Relaxed structures: amorphous Zn52Ga21W20Si7 oxide

A learned potential made each cell by melting and quenching, and DFT then relaxed it at 0 K.

A cell of the glass, with its volume free (Ga8O62Si3W8Zn20), relaxed in r2SCAN+rVV10:
101
Lattice="10.9577 0 0 0 10.9577 0 0 0 10.9577" pbc="T T T"
O 10.644 1.643 0.459
O 7.476 7.387 0.544
O 2.099 7.985 0.575
O 3.524 10.652 0.624
W 0.341 8.427 0.718
Ga 8.955 1.041 0.82
Zn 2.646 6.01 0.837
O 7.296 1.836 0.9
O 4.913 2.571 0.971
O 1.664 4.404 0.989
Ga 3.912 8.737 0.997
W 3.555 1.435 1.122
W 6.896 3.563 1.348
O 4.461 6.699 1.354
O 10.365 7.127 1.498
O 5.649 9.322 1.608
O 0.221 9.95 1.581
O 8.563 4.054 1.779
W 7.159 8.433 1.938
Zn 0.481 0.92 2.11
O 2.129 1.977 2.257
O 8.413 9.622 2.328
O 9.306 1.093 2.671
Ga 1.853 3.927 2.752
O 4.402 0.903 2.901
O 6.064 4.086 2.865
Zn 4.742 5.51 2.878
O 1.819 6.274 2.894
O 3.301 8.982 2.857
Zn 10.833 5.975 2.991
Zn 9.46 2.946 3.166
O 0.124 3.987 3.449
O 6.966 7.39 3.39
O 3.474 4.084 3.601
Ga 9.55 10.417 3.716
O 0.363 0.173 3.944
Ga 2.691 7.545 3.863
Ga 3.948 10.38 3.878
Zn 4.425 2.442 4.152
O 9.972 8.637 4.16
O 4.227 6.647 4.434
O 8.544 3.667 4.78
Zn 8.563 7.389 4.768
O 6.228 2.021 4.856
O 10.24 6.219 4.869
O 2.747 0.114 5.04
O 5.135 9.697 5.198
Si 1.216 0.517 5.261
Zn 5.638 7.549 5.277
O 8.745 10.869 5.283
Zn 10.751 4.424 5.433
O 1.874 8.14 5.41
Zn 3.525 5.087 5.452
Ga 0.077 7.834 5.464
O 1.028 2.1 5.621
Zn 7.057 0.446 5.784
W 7.121 3.361 5.834
O 5.636 4.474 5.755
O 3.608 2.647 5.978
O 1.696 4.542 6.013
O 7.272 7.281 6.089
Si 2.082 3.033 6.462
O 0.741 10.648 6.58
Zn 9.807 10.239 6.738
Si 5.047 9.747 6.881
O 10.185 8.343 6.996
Zn 2.193 9.461 6.99
O 7.334 2.054 7.087
O 9.969 3.808 7.094
O 3.877 5.713 7.336
O 4.753 8.198 7.283
O 6.524 10.252 7.284
O 7.388 4.499 7.457
O 3.842 10.653 7.494
Zn 3.925 1.613 7.704
Ga 5.483 4.757 7.757
Zn 7.261 6.978 7.916
O 2.173 2.72 8.054
O 8.945 0.194 8.22
O 2.286 7.997 8.282
O 4.934 3.159 8.611
W 9.344 4.302 8.678
W 3.753 7.087 8.695
Zn 9.722 7.799 8.708
O 8.896 6.083 8.835
O 5.736 6.27 8.891
Zn 6.675 2.354 9.041
O 7.755 8.59 8.973
W 7.659 10.4 9.158
O 6.257 0.53 9.523
Zn 3.122 3.742 9.453
O 8.387 3.051 9.554
O 10.839 4.296 9.631
O 3.133 5.685 9.801
O 10.712 8.674 10.032
O 4.395 8.111 10.117
O 2.656 2.186 10.64
Zn 5.824 6.473 10.847
O 8.467 10.51 10.792
Zn 0.745 3.086 10.868
O 6.439 4.608 10.952

A cell of the glass, with its volume free (Ga8O60Si2W8Zn20), relaxed in r2SCAN+rVV10:
98
Lattice="10.9117 0 0 0 10.9117 0 0 0 10.9117" pbc="T T T"
O 7.954 1.352 0.111
O 10.722 4.714 0.139
Ga 7.749 8.026 0.13
O 3.883 2.825 0.429
O 2.378 4.873 0.823
O 3.58 7.917 0.836
Ga 6.382 5.518 1.015
O 6.218 7.426 0.996
W 0.607 3.372 1.067
O 9.15 7.465 1.095
O 0.104 10.392 1.087
Zn 10.718 8.451 1.152
Ga 7.197 10.906 1.171
Ga 4.246 1.131 1.266
Zn 2.105 6.825 1.402
Zn 9.376 5.542 1.479
O 2.93 10.778 1.515
O 10.141 2.592 1.872
Zn 4.287 9.328 1.861
Ga 3.504 3.867 2.083
O 5.21 4.618 2.125
O 5.617 10.827 2.08
Zn 10.023 0.691 2.434
Ga 1.487 10.127 2.439
O 1.815 3.013 2.509
O 7.683 5.272 2.52
O 1.261 8.283 2.486
O 8.311 10.831 2.615
O 0.169 5.233 2.726
O 4.281 2.184 2.93
Zn 6.515 3.714 3.109
O 2.9 5.329 3.477
O 0.631 0.356 3.616
O 3.887 9.266 3.825
Zn 7.014 0.437 3.881
Zn 7.269 6.46 3.928
O 7.643 2.467 4.059
Zn 1.453 1.924 4.214
W 1.219 5.206 4.22
O 7.978 8.182 4.222
O 5.307 6.826 4.411
Si 4.457 2.031 4.561
O 5.453 0.804 4.905
O 5.259 3.455 4.873
O 0.737 3.638 4.993
O 0.646 6.612 5.109
W 4.46 8.258 5.145
Zn 4.446 5.142 5.246
O 3.058 1.803 5.337
O 7.411 5.079 5.376
W 7.643 3.343 5.679
W 8.537 9.067 5.675
O 10.294 9.135 5.722
O 7.88 10.76 5.659
O 2.678 5.019 6.046
O 3.075 7.71 6.141
Zn 1.09 8.307 6.097
O 9.309 3.185 6.2
O 5.582 9.148 6.201
O 2.013 10.118 6.225
Zn 6.076 0.465 6.71
O 6.623 2.62 6.995
Zn 1.664 3.714 6.952
O 5.222 5.973 7.116
O 7.981 8.161 7.081
O 1.348 1.895 7.343
W 2.459 0.491 7.356
Zn 3.324 6.175 7.507
O 4.273 0.69 7.656
Zn 6.239 7.523 7.767
O 0.836 7.506 7.921
Zn 9.672 3.75 8.045
Zn 5.831 4.332 8.019
O 0.436 4.589 8.23
O 7.803 4.685 8.265
O 7.029 0.046 8.365
O 4.136 3.585 8.649
O 9.066 2.062 8.679
O 4.929 8.344 9.017
O 2.018 10.755 8.959
O 2.516 5.79 9.205
W 0.638 6.301 9.177
O 9.677 6.253 9.224
W 8.435 0.615 9.422
Zn 4.503 1.92 9.364
Si 8.161 5.718 9.447
O 7.317 7.105 9.442
Zn 5.548 10.035 9.489
O 9.886 10.512 9.468
Ga 3.538 4.46 10.23
Zn 0.752 0.196 10.354
O 5.085 5.517 10.41
O 5.057 0.604 10.517
Ga 4.797 7.352 10.552
O 7.41 9.768 10.637
O 1.015 2.178 10.729
O 0.822 7.245 10.715
O 7.909 5.034 10.899

A cell of the glass, with its volume free (Ga8O59Si3W7Zn20), relaxed in r2SCAN+rVV10:
97
Lattice="10.9624 0 0 0 10.9624 0 0 0 10.9624" pbc="T T T"
O 10.419 10.961 0.029
Zn 4.131 0.969 0.091
O 1.34 8.722 0.272
W 4.166 4.274 0.45
O 8.016 2.453 0.451
Zn 8.292 4.343 0.78
O 1.073 2.461 0.916
O 10.116 7.413 1.197
O 4.22 2.722 1.318
O 5.894 9.071 1.325
O 3.562 10.505 1.348
O 3.836 5.759 1.373
O 10.084 4.237 1.537
Ga 7.778 8.864 1.543
Zn 7.021 1.251 1.639
Si 0.539 8.282 1.563
Zn 10.082 0.131 1.89
O 8.173 10.649 2.01
Si 0.237 3.166 2.063
O 7.081 4.898 2.251
Zn 10.77 5.773 2.465
W 4.682 9.752 2.495
O 1.262 7.2 2.577
O 0.152 9.559 2.56
O 10.403 1.876 2.793
O 1.115 4.113 3.04
Zn 3.187 6.566 2.992
O 7.838 8.206 3.273
O 4.055 8.292 3.271
O 6.53 2.398 3.368
O 5.855 10.807 3.443
W 6.319 4.197 3.692
O 4.689 4.833 3.65
Zn 1.382 10.03 3.904
O 3.212 10.807 3.898
Zn 7.733 10.006 3.975
O 10.036 6.181 4.243
O 9.036 0.394 4.501
Zn 8.218 6.81 4.531
Zn 2.253 4.335 4.564
O 0.931 0.97 4.692
Zn 0.723 7.279 4.73
W 10.215 1.674 4.801
O 9.711 3.382 4.785
O 2.49 6.239 4.79
O 3.061 2.641 4.974
O 7.363 4.948 5.021
Zn 6.33 1.234 5.051
W 3.111 0.933 5.371
O 1.546 8.888 5.404
O 5.371 3.402 5.724
Ga 10.347 5.079 5.744
O 6.957 10.173 5.85
O 4.739 0.736 6.017
O 0.947 4.163 6.047
O 7.646 2.108 6.17
Zn 2.977 7.373 6.26
O 7.518 7.468 6.27
O 4.705 8.235 6.285
O 10.856 6.815 6.576
W 6.356 8.723 6.743
O 2.175 0.407 6.836
O 10.238 1.456 6.755
Ga 7.711 3.92 6.784
O 9.249 4.753 7.151
Zn 1.369 9.522 7.198
W 4.906 3.971 7.343
O 3.423 5.051 7.375
Ga 8.515 1.4 7.645
Ga 1.685 4.395 7.692
O 6.324 4.993 7.653
Ga 0.757 1.323 7.945
O 1.889 7.745 7.929
Si 0.439 6.99 8.094
O 2.015 2.684 8.188
O 5.034 2.62 8.471
O 6.364 9.055 8.484
O 0.494 10.534 8.549
O 8.032 2.94 8.596
O 0.613 5.479 8.745
O 8.444 0.119 8.929
Zn 9.711 4.259 8.999
O 10.327 7.828 9.047
O 10.768 2.512 9.357
Zn 9.875 9.799 9.467
Zn 6.603 2.553 9.913
Zn 6.913 10.223 9.932
O 2.515 0.948 10.107
Ga 1.629 2.587 10.149
O 2.811 4.104 10.238
O 8.786 5.452 10.243
Zn 9.456 1.583 10.474
O 5.729 4.333 10.549
Ga 9.308 7.148 10.472
Zn 1.398 10.47 10.574
O 8.197 8.677 10.713
O 6.024 0.766 10.809

A cell of the glass, with its volume free (Ga8O62Si3W8Zn20), relaxed in r2SCAN+rVV10:
101
Lattice="11.1544 0 0 0 11.1544 0 0 0 11.1544" pbc="T T T"
Zn 0.469 3.804 0.021
O 11.151 10.788 0.383
O 8.749 0.697 0.525
W 6.947 5.937 0.518
O 6.128 2.193 0.671
W 4.476 9.921 0.817
O 6.173 10.486 0.778
Zn 10.928 6.26 0.982
O 0.611 7.986 1.071
O 2.512 9.702 1.075
O 7.411 4.401 1.291
O 3.259 6.915 1.558
O 9.055 9.145 1.581
O 0.851 4.751 1.728
Zn 2.819 5.003 1.866
O 6.374 6.983 1.86
O 4.655 4.364 2.001
W 5.521 2.824 2.237
Ga 2.109 8.248 2.157
O 9.437 6.45 2.387
O 4.636 9.378 2.613
O 4.307 1.63 2.749
W 9.085 8.086 2.994
Ga 5.745 8.053 3.219
O 6.787 2.833 3.486
Zn 0.571 4.428 3.582
O 0.322 2.507 3.807
O 7.503 8.345 3.879
O 2.538 4.989 3.974
O 2.213 8.367 3.98
O 10.416 8.466 4.094
O 2.28 0.623 4.531
O 10.461 0.055 4.56
Zn 3.901 1.708 4.674
Zn 3.163 6.885 4.662
O 5.076 7.221 4.659
W 0.56 1.21 4.972
O 4.632 3.587 4.982
O 10.774 5.166 5.046
Zn 2.658 9.873 5.051
O 8.693 3.238 5.334
Zn 6.59 3.444 5.277
Si 3.247 4.366 5.338
O 5.197 0.63 5.606
Zn 10.73 9.478 5.649
O 8.066 6.037 5.709
O 2.335 3.142 5.903
W 9.313 4.754 5.99
Zn 6.483 7.138 5.955
O 3.322 5.711 6.258
O 1.148 10.33 6.314
O 0.129 1.902 6.614
O 6.396 9.017 6.832
O 3.749 9.872 6.772
W 5.59 10.667 6.959
O 7.38 0.306 7.055
O 6.832 3.747 7.163
O 9.79 9.228 7.269
Ga 1.582 2.656 7.513
O 0.33 7.176 7.636
O 9.782 4.436 7.688
Zn 7.392 2.073 7.757
Ga 2.227 10.475 7.775
Zn 3.979 6.466 7.892
O 5.98 6.614 7.855
Zn 8.763 10.6 8.087
O 2.397 1.156 8.189
Si 10.276 8.009 8.258
Ga 6.257 4.873 8.512
O 8.91 7.124 8.468
Zn 7.161 8.044 8.544
O 5.163 0.092 8.575
O 4.43 4.519 8.645
O 1.831 4.037 8.718
Zn 1.148 6.098 8.988
O 9.944 0.637 9.105
O 2.834 7.082 9.275
Zn 9.316 5.394 9.365
O 7.136 1.707 9.597
Si 3.237 4.015 9.623
O 7.821 9.574 9.553
O 1.929 10.246 9.579
O 10.674 8.625 9.765
O 7.509 4.714 9.863
Ga 2.412 0.95 10.119
Zn 5.244 1.564 10.086
O 3.591 2.527 10.099
O 10.989 5.5 10.334
Zn 7.314 11.135 10.577
O 5.442 6.027 10.654
W 10.275 1.048 10.804
O 0.952 1.914 10.761
O 4.615 8.561 10.842
Zn 9.045 8.749 10.847
O 2.908 4.945 10.902
Ga 3.7 6.783 10.894
Ga 0.959 9.326 10.907
O 9.841 2.905 11.033
Zn 7.877 2.983 10.984
O 3.923 0.312 11.079
O 8.323 6.91 11.067

A cell of the glass, with its volume free (Ga8O60Si2W8Zn20), relaxed in r2SCAN+rVV10:
98
Lattice="10.9362 0 0 0 10.9362 0 0 0 10.9362" pbc="T T T"
O 0.634 7.86 0.139
O 6.005 7.798 0.455
Zn 7.932 7.954 0.458
O 8.138 1.726 0.601
Zn 6.43 3.041 0.559
O 8.824 6.26 0.612
O 5.404 4.763 0.776
O 10.765 2.253 0.86
O 3.633 9.414 0.862
W 4.858 6.44 1.015
O 3.052 1.182 1.218
W 4.53 0.203 1.388
Zn 2.264 8.325 1.494
Zn 10.492 6.968 1.587
O 5.747 1.574 1.699
O 0.644 10.486 1.777
Zn 1.28 1.496 1.904
O 9.121 8.798 1.881
Ga 8.089 5.453 2.079
O 7.457 3.732 2.283
O 3.728 6.745 2.346
Zn 7.673 1.773 2.638
O 0.937 7.768 2.699
O 6.458 6.231 2.783
W 10.126 9.976 2.773
O 9.141 0.495 2.907
O 1.536 4.969 2.922
O 4.829 10.453 3.033
O 9.444 6.152 3.146
O 4.139 3.693 3.164
Zn 5.914 4.337 3.379
O 1.458 2.431 3.565
Ga 1.826 6.683 3.906
W 2.598 3.953 4.002
O 2.077 10.817 4.192
Zn 6.567 7.457 4.263
O 2.927 8.196 4.37
O 10.414 9.449 4.443
O 6.909 1.545 4.464
Zn 6.1 10.684 4.492
Si 9.752 5.943 4.714
O 7.207 9.179 4.685
O 9.574 4.391 5.018
O 2.82 5.441 5.069
O 0.314 6.486 5.108
Ga 1.485 1.419 5.246
O 6.281 4.023 5.293
W 2.849 9.671 5.361
Zn 8.896 8.996 5.54
O 2.698 2.891 5.637
O 8.691 6.896 5.562
Si 6.821 2.511 5.778
O 4.639 9.789 5.826
O 10.774 1.539 5.923
O 5.587 7.002 5.912
Ga 9.949 3.075 6.183
O 2.523 0.421 6.601
Ga 5.863 5.322 6.622
O 1.786 8.871 6.595
Zn 3.91 1.853 6.747
O 8.193 2.661 6.663
O 5.775 1.894 6.821
Zn 0.622 6.282 6.958
Ga 5.571 8.547 7.06
O 9.262 9.837 7.233
O 0.204 4.173 7.368
Ga 8.379 6.681 7.461
O 4.547 4.854 7.747
O 7.383 5.19 7.71
O 7.278 8.119 7.758
O 6.204 10.217 7.99
O 10.042 6.797 8.091
Ga 2.363 8.547 8.324
O 1.759 6.811 8.416
O 4.243 8.25 8.419
Zn 7.729 3.422 8.498
W 8.008 9.969 8.492
Zn 2.209 0.684 8.614
O 3.889 1.592 8.734
Zn 3.482 6.018 8.727
O 8.049 0.766 9.028
Zn 5.774 0.992 9.031
Zn 4.447 3.408 8.992
W 0.756 3.711 9.07
O 2.495 4.086 9.124
O 0.84 1.918 9.335
O 9.507 3.043 9.288
O 1.965 9.915 9.403
O 6.233 2.904 9.604
Zn 0.028 6.734 9.721
O 8.435 9.031 9.939
Zn 4.725 9.004 10.177
O 0.215 4.85 10.315
O 10.153 10.93 10.316
W 9.624 1.675 10.558
O 3.715 6.587 10.583
Zn 0.571 9.711 10.702
O 5.444 10.764 10.696

A cell of the glass, with its volume free (Ga8O59Si3W7Zn20), relaxed in r2SCAN+rVV10:
97
Lattice="10.6884 0 0 0 10.6884 0 0 0 10.6884" pbc="T T T"
Zn 5.798 0.155 0.003
O 6.001 6.966 0.403
O 4.306 1.291 0.557
W 1.914 5.094 0.557
Si 0.917 0.655 0.924
Zn 1.941 8.197 0.881
O 10.033 0.205 0.963
O 2.864 3.724 1.043
O 3.046 6.408 1.231
Zn 9.853 7.17 1.27
O 1.871 10.081 1.294
Ga 9.432 4.082 1.356
O 8.445 5.651 1.456
Ga 7.105 8.218 1.51
O 0.474 4.83 1.611
O 6.501 10.018 1.65
O 5.534 3.899 1.825
Zn 4.88 6.109 1.873
Zn 3.327 1.613 2.196
O 1.279 1.702 2.17
O 0.692 7.833 2.532
O 8.688 8.188 2.541
Zn 9.374 9.884 2.664
O 6.156 7.258 2.829
O 9.342 3.122 2.931
Si 5.894 0.044 3.049
O 6.452 1.615 3.089
O 4.272 10.672 3.061
Ga 0.095 2.037 3.524
Zn 7.785 6.15 3.496
W 5.326 3.703 3.636
O 9.494 0.695 3.72
Ga 8.113 1.957 3.845
O 3.793 2.657 3.789
O 4.539 5.293 3.857
O 7.105 4.328 4.156
W 0.908 7.621 4.311
O 6.537 9.908 4.266
Ga 6.072 8.144 4.502
Zn 3.467 9.715 4.537
O 1.92 6.196 4.561
O 4.31 8.004 4.882
O 1.673 9.13 4.898
O 10.051 7.247 5.049
O 0.899 2.439 5.075
O 7.308 7.07 5.198
Zn 3.708 6.273 5.378
O 5.561 3.039 5.485
O 8.133 2.349 5.595
Zn 3.712 2.403 5.835
O 9.865 9.874 5.936
O 3.959 0.367 5.96
W 7.357 3.94 6.28
O 8.644 5.14 6.266
Zn 8.668 7.181 6.473
Si 0.831 2.471 6.674
O 3.256 4.913 6.698
O 6.462 0.113 7.124
O 6.039 4.93 7.092
O 2.36 2.413 7.221
O 0.24 3.891 7.303
O 10.672 1.299 7.413
O 4.001 8.72 7.386
W 4.745 10.368 7.461
Ga 1.665 5.073 7.625
W 10.245 10.151 7.576
O 1.225 6.846 7.674
O 7.908 3.166 7.907
O 9.292 8.317 7.944
Ga 4.529 4.933 8.135
O 1.126 9.435 8.085
Zn 7.398 1.362 8.231
Ga 2.565 7.943 8.373
O 6.912 6.936 8.537
O 3.947 0.696 8.661
O 8.854 0.016 8.802
Zn 9.581 3.771 8.787
O 3.821 6.468 8.879
Zn 10.46 7.146 8.995
Zn 7.7 8.987 8.991
Zn 2.731 2.436 9.241
O 4.34 3.46 9.181
O 5.832 9.491 9.278
O 9.195 5.641 9.356
O 1.659 4.578 9.486
Zn 4.9 7.823 9.724
W 7.514 6.13 9.998
O 3.089 8.713 10.012
O 6.694 4.581 10.069
O 1.495 1.254 10.207
O 6.97 1.585 10.162
Zn 3.124 10.606 10.394
Zn 8.815 1.254 10.596
O 9.585 3.034 10.565
Zn 5.529 2.975 10.658
O 0.676 6.954 10.682
O 8.276 7.951 10.654
